Relaxed crystal structures

Er3AlC3 (Pmma), relaxed in r2SCAN+rVV10:
{"group": "Pmma", "cell": {"a": 6.898, "b": 3.5, "c": 9.869}, "sites": [["Er", "2e", 0.25, 0, 0.0428], ["Er", "4j", 0.0088, 0.5, 0.2998], ["Al", "2e", 0.25, 0, 0.4946], ["C", "2e", 0.25, 0, 0.2909], ["C", "4j", 0.0094, 0.5, 0.9334]]}

Ti2TaAlC2 (P63/mmc), relaxed in r2SCAN+rVV10:
{"group": "P6_3/mmc", "cell": {"a": 3.094, "c": 18.612}, "sites": [["Ti", "4f", "1/3", "2/3", 0.1301], ["Ta", "2a", 0, 0, 0], ["Al", "2b", 0, 0, 0.25], ["C", "4f", "1/3", "2/3", 0.5717]]}

Al8BC5 (R-3m), relaxed in r2SCAN+rVV10:
{"group": "R-3m", "cell": {"a": 3.36, "c": 50.385}, "sites": [["Al", "6c", 0, 0, 0.0657], ["Al", "6c", 0, 0, 0.147], ["Al", "6c", 0, 0, 0.3546], ["Al", "6c", 0, 0, 0.4354], ["B", "3a", 0, 0, 0], ["C", "3b", 0, 0, 0.5], ["C", "6c", 0, 0, 0.109], ["C", "6c", 0, 0, 0.3932]]}

Al8BC5 (Cm), relaxed in r2SCAN+rVV10:
{"group": "Cm", "cell": {"a": 17.092, "b": 3.304, "c": 5.89, "beta": 96.22}, "sites": [["Al", "2a", 0.1946, 0, 0.0649], ["Al", "2a", 0.6893, 0, 0.5577], ["Al", "2a", 0.7978, 0, 0.9069], ["Al", "2a", 0.3015, 0, 0.4372], ["Al", "2a", 0.4452, 0, 0.1377], ["Al", "2a", 0.9405, 0, 0.6402], ["Al", "2a", 0.5605, 0, 0.8487], ["Al", "2a", 0.0587, 0, 0.3531], ["B", "2a", 0.3269, 0, 0.1096], ["C", "2a", 0.8257, 0, 0.6001], ["C", "2a", 0.6742, 0, 0.8826], ["C", "2a", 0.1723, 0, 0.3869], ["C", "2a", 0.0045, 0, -0.0056], ["C", "2a", 0.502, 0, 0.5002]]}

V3WAl2C2 (P3m1), relaxed in r2SCAN+rVV10:
{"group": "P3m1", "cell": {"a": 2.912, "c": 13.191}, "sites": [["V", "1a", 0, 0, 0], ["V", "1a", 0, 0, 0.3235], ["V", "1b", "1/3", "2/3", 0.492], ["W", "1b", "1/3", "2/3", 0.8206], ["Al", "1a", 0, 0, 0.6534], ["Al", "1b", "1/3", "2/3", 0.1615], ["C", "1c", "2/3", "1/3", 0.4077], ["C", "1c", "2/3", "1/3", 0.9174]]}

Ta2Al4C5 (R-3m), relaxed in r2SCAN+rVV10:
{"group": "R-3m", "cell": {"a": 3.257, "c": 40.058}, "sites": [["Ta", "6c", 0, 0, 0.3632], ["Al", "6c", 0, 0, 0.0873], ["Al", "6c", 0, 0, 0.1897], ["C", "3a", 0, 0, 0], ["C", "6c", 0, 0, 0.1351], ["C", "6c", 0, 0, 0.269]]}
